Relaxed point defects in Fe9Sn5 (P-6m2)

Each is one defect in a periodic cell, named by the atoms that it adds and removes. Nearby atoms may have rearranged, and its site needn't be the most stable one. Unless it was free, the lattice is the bulk crystal's, which may come from another functional.

One interstitial H atom (Fe9HSn5, net moment 22.8 μB), relaxed in r2SCAN with the lattice free:
15
Lattice="2.6925 4.6635 0 0 -9.3271 0 0 0 -8.9258" pbc="T T T"
Sn 0.089 -6.304 -8.884
Sn 0.089 -0.086 -8.856
Sn 0.089 -3.195 -6.699
Fe 0.089 -7.881 -6.614
Fe 1.455 -5.515 -6.614
Fe 1.415 -0.852 -6.614
H 0.089 -0.086 -5.54
Sn 0.089 -6.304 -4.386
Fe 1.528 -4.026 -4.375
Fe 0.089 -1.532 -4.375
Fe 1.342 0.637 -4.375
Fe 0.089 -7.935 -2.211
Fe 1.502 -5.488 -2.211
Fe 1.368 -0.825 -2.211
Sn 0.089 -3.195 -2.083
